Relaxed surfaces of SnFeN2Mn6 (Fm-3m)

Miller indices refer to the conventional cell with roughly a = 8.0 Å. A slab's termination, or an adsorbate's site, needn't be the most stable one. Unless it was free, the lattice is the bulk crystal's, which may come from another functional.

A (100) slab (3 Fe, 18 Mn, 6 N and 3 Sn atoms, net moment 72.8 μB), relaxed in r2SCAN with the first 10 atoms held:
30
Lattice="5.6231 0 0 0 5.6231 0 0 0 24.2203" pbc="T T F"
Fe 0 0 11.116
Mn 2.812 0 11.116
Mn 0 2.812 11.116
Sn 2.812 2.812 11.116
N 2.812 0 13.104
Mn 1.406 1.406 13.104
Mn 4.217 1.406 13.104
N 0 2.812 13.104
Mn 1.406 4.217 13.104
Mn 4.217 4.217 13.104
Sn 0 0 6.789
Mn 2.812 0 7.07
Mn 0 2.812 7.07
Fe 2.812 2.812 7.19
N 2.812 0 9.142
Mn 1.395 1.395 9.056
Mn 4.228 1.395 9.056
N 0 2.812 9.142
Mn 1.395 4.228 9.056
Mn 4.228 4.228 9.056
Sn 0 0 15.116
Mn 2.812 0 15.112
Mn 0 2.812 15.112
Fe 2.812 2.812 15.149
Mn 1.443 1.443 17.111
Mn 4.18 1.443 17.111
Mn 1.443 4.18 17.111
Mn 4.18 4.18 17.111
N 2.812 0 17.17
N 0 2.812 17.17

A (111) slab (3 Fe, 18 Mn, 6 N and 3 Sn atoms, net moment 70 μB), relaxed in r2SCAN with the first 10 atoms held:
30
Lattice="5.6231 0 0 -2.8115 4.8697 0 0 0 26.9059" pbc="T T F"
Sn 0 0 11.731
Mn 2.812 0 11.731
Mn -1.406 2.435 11.731
Mn 1.406 2.435 11.731
N 0 3.246 12.879
Mn 0 1.623 14.027
Fe 2.812 1.623 14.027
Mn -1.406 4.058 14.027
Mn 1.406 4.058 14.027
N 0 0 15.175
Sn 2.812 1.623 6.727
Mn 0 1.704 7.246
Mn -1.336 4.018 7.246
Mn 1.336 4.018 7.246
N 0 0 8.269
Mn 1.427 0.824 9.416
Mn 4.196 0.824 9.416
Fe 0 3.246 9.413
Mn 2.812 3.222 9.416
N 2.812 1.623 10.574
Sn 0 3.246 16.317
Mn 1.401 0.809 16.352
Mn 4.222 0.809 16.352
Mn 2.812 3.252 16.352
N 2.812 1.623 17.519
Fe 0 0 18.459
Mn 2.812 0.033 18.735
Mn 1.434 2.418 18.735
Mn 4.189 2.418 18.735
N 0 3.246 19.515

A (210) slab (6 Fe, 36 Mn, 12 N and 6 Sn atoms, net moment 147 μB), relaxed in r2SCAN with the first 20 atoms held:
60
Lattice="7.9522 0 0 -3.9761 8.8909 0 0 0 24.06" pbc="T T F"
Mn 0 0.889 10.696
N 1.988 0.889 10.696
Mn 3.976 0.889 10.696
N 5.964 0.889 10.696
Mn -1.988 5.335 10.696
Mn 1.988 5.335 10.696
Mn 1.988 2.667 11.585
Mn 5.964 2.667 11.585
Sn 0 7.113 11.585
Fe 3.976 7.113 11.585
Mn 1.988 0 12.475
Mn 5.964 0 12.475
N -1.988 4.445 12.475
Mn 0 4.445 12.475
N 1.988 4.445 12.475
Mn 3.976 4.445 12.475
Sn 0 1.778 13.364
Fe 3.976 1.778 13.364
Mn -1.988 6.224 13.364
Mn 1.988 6.224 13.364
Mn 0 2.606 7.025
Mn 3.976 2.602 6.973
N 1.989 2.718 7.14
N 5.963 2.718 7.14
Mn -1.622 7.264 7.131
Mn 1.622 7.264 7.131
Sn 3.976 8.797 7.716
Mn -1.855 4.408 8.043
Mn 1.855 4.408 8.043
Fe 3.976 0.063 8.21
Mn 1.958 1.722 8.834
Mn 5.994 1.722 8.834
N -1.989 6.208 8.868
N 1.989 6.208 8.868
Mn 3.976 6.243 8.914
Mn 0 6.228 9
Fe 0 3.551 9.827
Sn 3.976 3.553 9.783
Mn -2.033 8.003 9.796
Mn 2.033 8.003 9.796
N -1.982 8.013 14.234
Mn 0 8.045 14.242
N 1.982 8.013 14.234
Mn 2.039 3.536 14.261
Mn 5.913 3.536 14.261
Mn 3.976 7.965 14.273
Fe 0 5.335 15.081
Mn 2.011 0.84 15.265
Mn 5.942 0.84 15.265
Sn 3.976 5.418 15.475
Mn -1.805 7.061 16.038
Mn 1.805 7.061 16.038
Mn 0 2.507 16.092
Mn 3.976 2.605 16.104
N 1.977 2.652 16.071
N 5.975 2.652 16.071
Fe 3.976 8.671 16.665
Mn -1.62 4.475 16.877
Mn 1.62 4.475 16.877
Sn 0 8.825 17.125

A (110) slab (4 Fe, 24 Mn, 8 N and 4 Sn atoms, net moment 96.9 μB), relaxed in r2SCAN with the first 20 atoms held:
40
Lattice="5.6231 0 0 0 7.9522 0 0 0 24.1204" pbc="T T F"
Mn 1.406 1.988 9.952
Mn 4.217 1.988 9.952
Mn 1.406 5.964 9.952
Mn 4.217 5.964 9.952
Sn 0 0 11.357
Mn 2.812 0 11.357
N 2.812 1.988 11.357
Fe 0 3.976 11.357
Mn 2.812 3.976 11.357
N 2.812 5.964 11.357
Mn 1.406 1.988 12.763
Mn 4.217 1.988 12.763
Mn 1.406 5.964 12.763
Mn 4.217 5.964 12.763
Mn 0 0 14.169
Fe 2.812 0 14.169
N 0 1.988 14.169
Mn 0 3.976 14.169
Sn 2.812 3.976 14.169
N 0 5.964 14.169
Mn 1.472 1.544 7.167
Mn 4.151 1.544 7.167
Mn 1.472 6.408 7.167
Mn 4.151 6.408 7.167
Sn 2.812 3.976 8.046
N 0 1.996 8.488
N 0 5.957 8.488
Mn 0 3.976 8.568
Mn 0 0 8.715
Fe 2.812 0 8.683
Mn 1.396 1.966 15.642
Mn 4.227 1.966 15.642
Mn 1.396 5.986 15.642
Mn 4.227 5.986 15.642
Fe 0 3.976 16.752
N 2.812 2.01 16.947
N 2.812 5.942 16.947
Sn 0 0 17.146
Mn 2.812 0 17.119
Mn 2.812 3.976 17.136
